Relaxed structures from a DFT study of Al on Si's site next to interstitial C in Si (Fd-3m)

They can include metastable forms and reference structures, such as a clean host or a free molecule. Learned potentials proposed many of the starting structures, and made any amorphous part.

A periodic cell (AlCSi255, net moment 1 μB), relaxed in HSE06:
257
Lattice="-10.8781 10.8781 10.8781 10.8781 -10.8781 10.8781 10.8781 10.8781 -10.8781" pbc="T T T"
Si 10.868 8.162 -8.156
Si 8.181 10.902 -8.165
Si 9.479 6.827 -6.8
Si 12.231 9.516 -6.793
Si 6.796 14.952 -6.793
Si 6.981 9.7 -6.56
Si 10.85 5.455 -5.447
Si 13.592 8.157 -5.434
Si 5.437 16.312 -5.434
Si 5.424 5.369 -5.33
Si 8.228 8.173 -5.329
Si 5.452 10.948 -5.33
Si 9.511 4.086 -4.078
Si 12.227 6.799 -4.077
Si 4.079 14.948 -4.077
Si 4.069 4.023 -4
Si 6.797 6.8 -4.045
Si 4.08 9.517 -4.045
Si 9.575 9.528 -4
Si 6.808 12.294 -4.001
Si 5.443 2.681 -2.669
Si 10.876 2.722 -2.723
Si 2.71 5.43 -2.686
Si 8.161 5.436 -2.699
Si 13.593 5.435 -2.722
Si 5.438 8.159 -2.689
Si 10.916 8.154 -2.669
Si 2.716 10.882 -2.699
Si 8.167 10.887 -2.686
Si 5.434 13.636 -2.669
Si 9.528 1.358 -1.355
Si 12.24 4.07 -1.355
Si 17.673 4.076 -1.365
Si 14.956 6.796 -1.362
Si 4.076 17.676 -1.362
Si 4.076 1.332 -1.33
Si 1.351 4.071 -1.34
Si 6.804 4.071 -1.341
Si 4.075 6.796 -1.338
Si 9.526 6.793 -1.341
Si 1.351 9.524 -1.341
Si 6.802 9.522 -1.338
Si 4.073 12.246 -1.341
Si 5.442 -0.019 0.017
Si 2.716 2.71 0.012
Si 8.169 2.71 0.009
Si 13.606 2.704 -0.001
Si 19.035 2.714 -0.005
Si -0.01 5.437 0.012
Si 5.442 5.434 0.012
Si 10.887 5.428 0.009
Si 16.314 5.433 -0.003
Si 2.713 8.162 0.012
Si 8.164 8.156 0.012
Si -0.01 10.89 0.009
Si 5.435 10.884 0.012
Si 2.708 13.607 0.009
Si 2.713 19.034 -0.003
Si 12.327 1.271 1.37
Si 1.353 1.353 1.363
Si 6.805 1.35 1.364
Si 17.67 1.356 1.352
Si 9.555 4.042 1.368
Si 4.079 4.073 1.366
Si 14.961 4.068 1.358
Si 1.353 6.799 1.366
Si 6.809 6.788 1.367
Si 12.247 6.792 1.364
Si 4.068 9.529 1.367
Si 9.524 9.518 1.366
Si 6.798 12.244 1.366
Si 1.321 12.276 1.368
Si 4.072 14.967 1.364
Si 1.348 17.681 1.358
Si 5.438 -2.72 2.725
Si 10.887 -2.723 2.722
Si 13.75 -0.153 2.689
Si 2.713 -0.01 2.718
Si 8.168 -0.008 2.72
Si 0.007 2.727 2.722
Si 5.442 2.711 2.719
Si 10.936 2.661 2.712
Si 16.32 2.71 2.722
Si 2.721 5.441 2.718
Si 8.181 5.416 2.715
Si 13.605 5.429 2.72
Si -0.009 8.162 2.719
Si 5.438 8.159 2.716
Si 10.886 8.155 2.719
Si 2.696 10.901 2.715
Si 8.156 10.876 2.718
Si 5.435 13.607 2.719
Si -0.06 13.657 2.712
Si 2.709 16.325 2.72
Al 16.32 -2.721 3.443
Si 4.073 -4.074 4.078
Si 9.523 -4.077 4.085
Si 6.803 -1.365 4.078
Si 12.276 -1.387 4.077
Si 4.078 1.348 4.071
Si 9.54 1.342 4.076
Si 14.985 1.321 4.077
Si -1.347 1.374 4.081
Si 1.363 4.083 4.075
Si 6.808 4.069 4.072
Si 12.255 4.057 4.076
Si -1.372 6.798 4.071
Si 4.08 6.8 4.073
Si 9.528 6.789 4.073
Si 1.349 9.528 4.073
Si 6.797 9.517 4.073
Si 4.069 12.248 4.073
Si 9.514 12.234 4.075
Si -1.378 12.26 4.076
Si 1.337 14.975 4.076
Si 14.776 -4.261 4.317
Si 5.439 -5.427 5.43
Si 10.877 -5.438 5.449
Si 8.163 -2.718 5.444
Si -0.001 -0.001 5.449
Si 5.438 -0.012 5.429
Si 10.905 -0.016 5.431
Si -2.721 2.72 5.449
Si 2.717 2.708 5.424
Si 8.172 2.707 5.427
Si 13.613 2.692 5.431
Si -0.012 5.437 5.424
Si 5.444 5.434 5.424
Si 10.89 5.425 5.427
Si -2.732 8.158 5.43
Si 2.713 8.164 5.424
Si 8.164 8.154 5.424
Si -5.438 10.883 5.444
Si -0.013 10.892 5.427
Si 5.433 10.884 5.424
Si -2.736 13.625 5.431
Si 2.705 13.61 5.427
Si 13.528 -2.733 5.547
Si 9.515 -6.799 6.8
Si 6.799 -4.077 6.799
Si 4.078 -1.362 6.799
Si 9.528 -1.36 6.801
Si 6.804 1.344 6.777
Si 1.362 1.36 6.8
Si 12.244 1.353 6.801
Si -1.36 4.082 6.8
Si 4.079 4.065 6.769
Si 9.525 4.072 6.786
Si -4.082 6.798 6.799
Si 1.345 6.799 6.769
Si 6.801 6.796 6.781
Si 12.254 6.793 6.777
Si -6.797 9.519 6.799
Si -1.377 9.524 6.777
Si 4.076 9.521 6.781
Si 9.532 9.518 6.769
Si -4.08 12.248 6.801
Si 1.352 12.246 6.786
Si 6.798 12.252 6.769
Si 4.073 14.974 6.777
Si 12.182 -4.089 6.877
Si 5.436 2.697 8.121
Si 2.702 5.422 8.105
Si 8.163 5.434 8.135
Si -0.023 8.156 8.121
Si 5.438 8.159 8.132
Si 10.9 8.161 8.121
Si 2.714 10.883 8.135
Si 8.175 10.895 8.105
Si 5.441 13.62 8.121
Si 10.878 -8.158 8.16
Si 8.155 -5.439 8.161
Si 5.438 -2.719 8.16
Si 10.84 -2.715 8.209
Si 2.722 0 8.161
Si 8.162 0.004 8.156
Si -0.001 2.719 8.16
Si 10.879 2.718 8.156
Si -2.721 5.442 8.161
Si 13.593 5.435 8.156
Si -5.44 8.159 8.16
Si -8.159 10.875 8.161
Si -2.716 10.882 8.156
Si 4.055 6.775 9.448
Si 6.822 9.543 9.448
Si 9.491 -4.082 9.548
Si 1.387 -1.357 9.549
Si 6.799 -1.357 9.516
Si -1.352 1.368 9.539
Si 4.082 1.363 9.513
Si 9.515 1.37 9.523
Si 6.802 4.044 9.464
Si -4.077 4.107 9.548
Si 1.362 4.083 9.507
Si 12.227 4.082 9.523
Si -1.357 6.802 9.513
Si 9.553 6.795 9.465
Si -4.077 9.52 9.516
Si 1.324 9.522 9.465
Si 12.234 9.515 9.513
Si 9.514 12.235 9.507
Si 4.075 12.274 9.465
Si 5.405 5.383 10.774
Si 2.663 8.125 10.774
Si 8.214 8.192 10.774
Si 5.472 10.934 10.774
Si 2.738 -2.723 10.895
Si 8.139 -2.716 10.895
Si 0.009 0.002 10.89
Si 5.442 0.006 10.875
Si -2.718 2.729 10.89
Si 2.72 2.725 10.872
Si 8.148 2.736 10.877
Si 0.005 5.44 10.873
Si 10.861 5.449 10.877
Si -5.443 5.458 10.895
Si -2.714 8.162 10.875
Si 0.015 10.869 10.877
Si 10.872 10.877 10.873
Si 6.678 6.919 11.978
Si 4.198 9.399 11.979
Si 9.511 -6.805 12.241
Si 6.785 -4.083 12.243
Si 4.092 -1.356 12.243
Si 9.508 -1.353 12.242
Si 1.366 1.366 12.241
Si 6.794 1.371 12.237
Si -1.354 4.086 12.242
Si 4.084 4.083 12.23
Si 9.427 4.17 12.248
Si -4.076 6.812 12.243
Si 1.363 6.805 12.23
Si -6.803 9.505 12.243
Si -1.349 9.514 12.237
Si 9.514 9.513 12.23
C 5.438 8.159 12.444
Si 8.148 -5.445 13.596
Si 5.439 -2.719 13.603
Si 2.729 0.006 13.596
Si 8.15 0.01 13.598
Si -0.008 2.712 13.6
Si 5.435 2.729 13.6
Si -2.715 5.45 13.596
Si 2.696 5.416 13.591
Si 8.004 5.593 13.568
Si 1.371 -1.359 14.949
Si -4.079 4.091 14.949
Si 4.084 -4.084 14.956
Si 6.793 -1.354 14.956
Si 4.081 1.366 14.963
Si 1.346 4.066 14.959
Si 6.77 4.118 14.956
Si 2.731 -2.719 16.308
Si 0.011 0.002 16.302
Si -2.718 2.731 16.302
Si 2.72 2.72 16.327
Si 1.359 1.357 17.678

A periodic cell (AlCSi255, charge -1), relaxed in HSE06:
257
Lattice="-10.8781 10.8781 10.8781 10.8781 -10.8781 10.8781 10.8781 10.8781 -10.8781" pbc="T T T"
Si 9.518 6.798 -6.797
Si 12.225 9.515 -6.827
Si 9.482 12.243 -6.839
Si 13.584 8.145 -5.477
Si 10.827 10.876 -5.504
Si 10.883 5.444 -5.433
Si 5.44 5.482 -5.379
Si 8.151 8.163 -5.444
Si 8.152 13.6 -5.445
Si 5.44 16.302 -5.403
Si 9.531 4.092 -4.056
Si 12.244 6.805 -4.078
Si 9.512 9.52 -4.096
Si 6.794 12.237 -4.083
Si 4.072 14.942 -4.059
Si 4.078 4.1 -4.046
Si 6.809 6.83 -4.042
Si 5.445 2.726 -2.706
Si 10.898 2.74 -2.697
Si 13.621 5.445 -2.73
Si 2.712 5.454 -2.702
Si 8.179 5.459 -2.697
Si 5.438 8.18 -2.702
Si 10.884 8.183 -2.73
Si 8.159 10.881 -2.728
Si 5.435 13.586 -2.71
Si 4.078 1.364 -1.355
Si 9.53 1.372 -1.354
Si 14.967 1.367 -1.353
Si 6.811 4.091 -1.354
Si 4.077 6.813 -1.35
Si 6.806 9.528 -1.353
Si 4.073 12.227 -1.357
Si 6.792 14.954 -1.355
Si 4.068 17.669 -1.356
Si 12.258 4.113 -1.348
Si 9.551 6.819 -1.348
Si 5.446 0.007 0.001
Si 10.888 0.005 0
Si 16.312 -0.001 0.001
Si 2.714 2.727 -0.002
Si 13.607 2.735 0.003
Si 19.038 2.714 -0.003
Si 8.191 2.752 0.005
Si 5.443 5.449 0
Si 10.969 5.531 0.031
Si 2.71 8.17 0
Si 8.174 8.169 0.003
Si 5.438 10.873 0.001
Si 2.706 13.585 -0.002
Si 8.152 13.6 -0.003
Si 5.431 16.312 -0.002
Si 2.706 19.024 0.002
Si 6.817 1.378 1.349
Si 9.57 4.131 1.348
Si 1.352 1.362 1.351
Si 12.246 1.369 1.356
Si 17.661 1.366 1.352
Si 4.077 4.089 1.352
Si 14.961 4.103 1.359
Si 1.344 6.816 1.354
Si 6.808 6.807 1.356
Si 12.371 6.933 1.368
Si 4.075 9.52 1.361
Si 9.541 9.523 1.359
Si 1.345 12.232 1.364
Si 6.805 12.223 1.352
Si 4.072 14.944 1.351
Si 1.336 17.653 1.351
Si 2.713 0 2.703
Si 8.165 0.003 2.705
Si 13.601 0.003 2.715
Si 19.01 -0.003 2.696
Si -0.01 2.725 2.705
Si 5.442 2.726 2.705
Si 10.888 2.733 2.714
Si 16.309 2.73 2.718
Si 8.172 5.449 2.714
Si 2.713 5.458 2.699
Si 13.598 5.459 2.728
Si -0.023 8.17 2.715
Si 5.441 8.162 2.715
Si 10.898 8.16 2.728
Si 2.711 10.873 2.72
Si 8.169 10.87 2.718
Si -0.004 13.592 2.735
Si 5.436 13.572 2.696
Si -2.725 16.313 2.735
Si 2.712 16.306 2.706
Si -0.012 19.029 2.706
Si -2.64 10.893 2.836
Si 1.352 4.1 4.049
Si 6.803 14.921 4.039
Si 6.803 -1.363 4.054
Si 12.244 -1.362 4.068
Si 17.667 -1.362 4.073
Si 4.076 1.364 4.054
Si 9.524 1.365 4.063
Si 14.952 1.365 4.08
Si 6.804 4.085 4.063
Si 12.245 4.086 4.08
Si -1.368 6.806 4.086
Si 4.077 6.805 4.068
Si 9.525 6.806 4.08
Si 14.955 6.772 4.129
Si -4.041 9.506 4.133
Si 1.35 9.519 4.085
Si 6.804 9.513 4.08
Si 12.211 9.516 4.13
Si 4.076 12.228 4.073
Si 1.359 14.958 4.081
Si 4.076 17.664 4.052
Si -1.297 12.247 4.166
Si -4.07 15.021 4.166
Si 8.181 -2.728 5.39
Si 13.595 -2.722 5.436
Si 5.429 -0.009 5.406
Si 10.883 0 5.421
Si 16.311 0.001 5.435
Si 2.711 2.742 5.39
Si 8.158 2.72 5.421
Si 13.589 2.719 5.446
Si -0.003 5.442 5.433
Si 5.438 5.444 5.421
Si 10.874 5.435 5.441
Si 8.157 8.15 5.446
Si 2.717 8.156 5.436
Si 5.44 10.873 5.435
Si 2.723 13.59 5.434
Si 8.16 13.591 5.433
Si 5.436 16.266 5.374
Si -2.701 8.154 5.487
Si 13.595 8.156 5.464
Si -5.439 10.879 5.454
Si 0.043 10.879 5.499
Si 10.862 10.879 5.475
Si -2.706 13.612 5.474
Si 6.834 -4.151 6.675
Si 4.063 -1.376 6.745
Si 1.287 1.396 6.675
Si 12.232 -4.077 6.799
Si 9.523 -1.365 6.769
Si 14.954 -1.359 6.797
Si 6.79 1.351 6.759
Si 12.223 1.357 6.802
Si -1.364 4.083 6.795
Si 4.073 4.084 6.769
Si 9.509 4.071 6.797
Si -4.076 6.792 6.824
Si 1.362 6.793 6.8
Si 6.796 6.784 6.802
Si 12.23 6.791 6.81
Si -6.798 9.52 6.813
Si -1.34 9.518 6.833
Si 4.08 9.515 6.797
Si 9.503 9.511 6.819
Si -4.077 12.241 6.811
Si 1.39 12.248 6.836
Si 6.798 12.234 6.795
Si 4.08 14.952 6.782
Si 5.451 -2.845 7.979
Si 2.593 0.012 7.979
Si 8.157 -5.441 8.141
Si 8.148 -0.011 8.11
Si -0.002 2.718 8.141
Si 5.427 2.709 8.111
Si 10.871 -8.156 8.17
Si 10.867 -2.717 8.154
Si 13.589 -0.002 8.155
Si 10.843 2.697 8.169
Si -2.718 5.432 8.17
Si 2.722 5.428 8.154
Si 8.136 5.404 8.169
Si 13.581 5.425 8.17
Si 5.436 8.15 8.155
Si 10.863 8.142 8.17
Si -5.443 8.155 8.171
Si 0.015 8.151 8.176
Si -8.162 10.874 8.171
Si -2.713 10.885 8.172
Si 2.74 10.878 8.177
Si 8.146 10.874 8.168
Si 5.442 13.598 8.151
Si 6.799 -1.515 9.31
Si 3.923 1.359 9.31
Si 6.813 -6.811 9.51
Si 12.226 -6.787 9.526
Si 4.144 -4.088 9.46
Si 9.493 -4.062 9.518
Si 12.225 -1.355 9.515
Si 1.35 -1.294 9.46
Si 9.468 1.336 9.532
Si -1.372 1.374 9.51
Si 6.774 4.029 9.532
Si 1.377 4.054 9.518
Si 12.212 4.06 9.523
Si -1.349 6.787 9.526
Si 4.083 6.787 9.515
Si 9.498 6.773 9.523
Si -4.076 9.518 9.523
Si 1.373 9.516 9.528
Si 6.788 9.512 9.522
Si 12.23 9.507 9.522
Si 9.514 12.231 9.523
Si 5.13 -0.309 10.367
Si 5.454 -5.448 10.849
Al 2.973 -2.466 10.837
Si -0.009 0.016 10.849
Si 10.859 -5.424 10.874
Si 8.118 -2.697 10.875
Si 10.86 -0.003 10.879
Si 8.066 2.627 10.933
Si 2.742 2.679 10.875
Si 0.015 5.421 10.874
Si 5.435 5.421 10.879
Si 10.838 5.4 10.89
Si 2.731 8.149 10.878
Si 8.146 8.146 10.876
Si -2.713 8.153 10.876
Si 10.873 10.87 10.876
C 5.578 0.141 11.999
Si 9.507 -6.791 12.234
Si 6.786 -4.081 12.231
Si 9.487 -1.338 12.245
Si 1.357 1.347 12.231
Si 4.101 4.048 12.245
Si 9.466 4.027 12.249
Si -1.352 4.069 12.234
Si -4.078 6.791 12.229
Si 1.377 6.783 12.232
Si 6.793 6.785 12.242
Si -6.802 9.516 12.228
Si -1.35 9.517 12.23
Si 4.08 9.514 12.239
Si 9.505 9.512 12.229
Si 6.786 1.347 12.496
Si 4.378 -1.06 12.566
Si 8.151 -5.43 13.598
Si 0.009 2.712 13.598
Si -2.714 5.429 13.583
Si 2.73 5.417 13.593
Si -5.439 8.153 13.582
Si 0.018 8.152 13.577
Si 5.433 8.15 13.598
Si 5.479 -2.775 13.686
Si 2.663 0.04 13.687
Si 5.454 2.8 13.714
Si -1.34 6.791 14.927
Si 6.791 -6.792 14.961
Si -1.354 1.352 14.961
Si 4.067 1.398 15.011
Si 1.366 4.072 14.964
Si 4.08 6.79 14.963
Si 0.003 5.437 16.311
Si 2.714 2.739 16.365
Si 1.353 1.363 17.702
Si -1.357 4.076 17.673

A periodic cell (AlCSi255, net moment 1 μB), relaxed in DD-r2SCAN (8.5% exact exchange):
257
Lattice="-10.8755 10.8755 10.8755 10.8755 -10.8755 10.8755 10.8755 10.8755 -10.8755" pbc="T T T"
Si 10.865 8.16 -8.155
Si 8.178 10.898 -8.162
Si 9.476 6.825 -6.799
Si 12.228 9.514 -6.792
Si 6.794 14.948 -6.792
Si 6.975 9.694 -6.561
Si 10.848 5.454 -5.446
Si 13.589 8.155 -5.433
Si 5.436 16.308 -5.433
Si 5.424 5.37 -5.33
Si 8.224 8.17 -5.33
Si 5.45 10.944 -5.33
Si 9.509 4.085 -4.077
Si 12.224 6.797 -4.076
Si 4.078 14.944 -4.076
Si 4.068 4.023 -4.001
Si 6.796 6.798 -4.043
Si 4.078 9.516 -4.043
Si 9.57 9.526 -4.001
Si 6.806 12.29 -4.001
Si 5.441 2.682 -2.669
Si 10.873 2.721 -2.722
Si 2.709 5.429 -2.686
Si 8.16 5.434 -2.698
Si 13.59 5.434 -2.722
Si 5.437 8.157 -2.688
Si 10.912 8.153 -2.669
Si 2.714 10.88 -2.698
Si 8.165 10.885 -2.686
Si 5.433 13.632 -2.669
Si 9.525 1.357 -1.355
Si 12.237 4.069 -1.355
Si 17.669 4.075 -1.365
Si 14.952 6.794 -1.362
Si 4.075 17.672 -1.362
Si 4.075 1.333 -1.33
Si 1.35 4.07 -1.339
Si 6.802 4.07 -1.34
Si 4.074 6.794 -1.338
Si 9.524 6.792 -1.34
Si 1.35 9.522 -1.34
Si 6.8 9.52 -1.338
Si 4.072 12.244 -1.34
Si 2.716 2.709 0.012
Si 8.167 2.709 0.009
Si 13.603 2.703 -0.002
Si 19.03 2.713 -0.006
Si -0.011 5.435 0.012
Si 5.44 5.432 0.012
Si 10.885 5.427 0.009
Si 16.309 5.432 -0.003
Si 2.712 8.16 0.012
Si 8.162 8.154 0.012
Si -0.011 10.887 0.009
Si 5.434 10.881 0.012
Si 2.707 13.605 0.009
Si 2.712 19.029 -0.003
Si 6.803 1.35 1.364
Si 12.322 1.271 1.369
Si 1.352 1.352 1.363
Si 17.666 1.354 1.352
Si 9.552 4.041 1.367
Si 4.078 4.072 1.365
Si 14.957 4.067 1.358
Si 1.352 6.798 1.365
Si 6.807 6.787 1.367
Si 12.244 6.791 1.364
Si 4.067 9.527 1.367
Si 9.522 9.516 1.365
Si 6.796 12.241 1.365
Si 1.321 12.272 1.367
Si 4.071 14.964 1.364
Si 1.348 17.677 1.358
Si 5.437 -2.719 2.724
Si 10.885 -2.722 2.721
Si 13.745 -0.151 2.688
Si 2.712 -0.01 2.717
Si 8.166 -0.008 2.72
Si 0.006 2.726 2.721
Si 5.44 2.71 2.718
Si 10.932 2.661 2.712
Si 16.316 2.709 2.721
Si 2.72 5.44 2.718
Si 8.179 5.415 2.715
Si 13.602 5.428 2.72
Si -0.01 8.16 2.718
Si 5.437 8.157 2.716
Si 10.884 8.153 2.718
Si 2.695 10.898 2.715
Si 8.154 10.874 2.718
Si 5.434 13.604 2.718
Si -0.058 13.652 2.712
Si 2.708 16.322 2.72
Al 16.313 -2.719 3.436
Si 4.072 -4.073 4.077
Si 9.521 -4.076 4.083
Si 6.801 -1.365 4.077
Si 12.273 -1.387 4.077
Si 4.077 1.347 4.069
Si 9.537 1.342 4.075
Si 14.981 1.321 4.077
Si -1.347 1.373 4.08
Si 1.362 4.082 4.073
Si 6.806 4.068 4.071
Si 12.252 4.056 4.075
Si -1.372 6.796 4.069
Si 4.079 6.799 4.072
Si 9.526 6.787 4.071
Si 1.348 9.526 4.071
Si 6.795 9.515 4.072
Si 4.068 12.246 4.071
Si 9.512 12.232 4.073
Si -1.378 12.257 4.075
Si 1.337 14.971 4.075
Si 14.775 -4.256 4.314
Si 5.437 -5.426 5.428
Si 10.874 -5.436 5.447
Si 8.161 -2.717 5.442
Si -0.001 -0.001 5.447
Si 5.437 -0.012 5.428
Si 10.901 -0.016 5.43
Si -2.721 2.719 5.447
Si 2.716 2.708 5.422
Si 8.169 2.706 5.425
Si 13.61 2.692 5.43
Si -0.012 5.436 5.422
Si 5.442 5.432 5.422
Si 10.887 5.424 5.425
Si -2.732 8.156 5.428
Si 2.712 8.162 5.422
Si 8.161 8.152 5.422
Si -5.437 10.881 5.442
Si -0.013 10.889 5.425
Si 5.432 10.881 5.422
Si -2.736 13.621 5.43
Si 2.704 13.607 5.425
Si 13.526 -2.732 5.546
Si 9.513 -6.798 6.798
Si 6.797 -4.076 6.798
Si 4.077 -1.361 6.798
Si 9.525 -1.36 6.799
Si 6.802 1.343 6.776
Si 1.361 1.36 6.798
Si 12.241 1.353 6.799
Si -1.36 4.081 6.798
Si 4.078 4.064 6.767
Si 9.523 4.071 6.784
Si -4.081 6.797 6.798
Si 1.344 6.798 6.767
Si 6.799 6.794 6.779
Si 12.25 6.792 6.776
Si -6.796 9.517 6.798
Si -1.377 9.522 6.776
Si 4.074 9.519 6.779
Si 9.529 9.516 6.767
Si -4.079 12.245 6.799
Si 1.351 12.242 6.784
Si 6.796 12.249 6.767
Si 4.072 14.97 6.776
Si 12.179 -4.088 6.875
Si 5.434 2.697 8.119
Si 2.701 5.421 8.102
Si 8.161 5.433 8.133
Si -0.023 8.154 8.119
Si 5.437 8.157 8.129
Si 10.897 8.159 8.119
Si 2.713 10.881 8.133
Si 8.173 10.893 8.102
Si 5.439 13.617 8.119
Si 10.875 -8.156 8.157
Si 8.153 -5.437 8.159
Si 5.437 -2.719 8.157
Si 10.837 -2.715 8.206
Si 2.721 0 8.159
Si 8.16 0.004 8.154
Si -0.002 2.718 8.157
Si 10.876 2.717 8.153
Si -2.72 5.441 8.159
Si 13.59 5.434 8.154
Si -5.439 8.157 8.157
Si -8.157 10.873 8.159
Si -2.716 10.88 8.154
Si 4.053 6.773 9.444
Si 6.821 9.541 9.444
Si 9.488 -4.081 9.545
Si 1.385 -1.357 9.545
Si 6.797 -1.356 9.514
Si -1.352 1.368 9.536
Si 4.081 1.363 9.51
Si 9.513 1.369 9.52
Si 6.8 4.043 9.463
Si -4.076 4.105 9.545
Si 1.362 4.082 9.505
Si 12.224 4.081 9.52
Si -1.357 6.801 9.51
Si 9.55 6.794 9.463
Si -4.076 9.517 9.514
Si 1.324 9.52 9.463
Si 12.231 9.513 9.51
Si 9.512 12.232 9.505
Si 4.074 12.27 9.463
Si 5.403 5.383 10.771
Si 2.663 8.123 10.771
Si 8.211 8.191 10.771
Si 5.471 10.931 10.771
Si 2.737 -2.722 10.892
Si 8.137 -2.716 10.892
Si 0.009 0.003 10.887
Si 5.44 0.006 10.872
Si -2.717 2.729 10.887
Si 2.72 2.725 10.87
Si 8.146 2.735 10.874
Si 0.005 5.439 10.87
Si 10.859 5.447 10.874
Si -5.442 5.456 10.892
Si -2.714 8.16 10.872
Si -5.436 10.857 10.892
Si 0.015 10.866 10.874
Si 10.869 10.874 10.87
Si 6.677 6.917 11.976
Si 4.197 9.396 11.976
Si 9.508 -6.804 12.238
Si 6.783 -4.082 12.24
Si 4.09 -1.356 12.24
Si 9.505 -1.353 12.239
Si 1.366 1.366 12.238
Si 6.792 1.371 12.234
Si -1.354 4.086 12.238
Si 4.084 4.083 12.227
Si 9.427 4.167 12.244
Si -4.075 6.81 12.24
Si 1.364 6.803 12.227
Si -6.802 9.503 12.239
Si -1.349 9.512 12.234
Si 9.51 9.51 12.227
C 5.437 8.157 12.438
Si 8.145 -5.443 13.592
Si 5.437 -2.719 13.599
Si 2.728 0.006 13.592
Si 8.147 0.01 13.595
Si -0.008 2.712 13.596
Si 5.434 2.729 13.597
Si -2.714 5.448 13.592
Si 2.696 5.416 13.589
Si 8.005 5.589 13.563
Si 1.371 -1.358 14.945
Si -4.078 4.091 14.945
Si 4.083 -4.083 14.952
Si 6.791 -1.354 14.952
Si 4.08 1.366 14.959
Si 1.345 4.065 14.956
Si 6.769 4.117 14.952
Si 2.73 -2.718 16.304
Si 0.011 0.002 16.298
Si -2.718 2.73 16.298
Si 2.719 2.719 16.323
Si 1.358 1.357 17.674
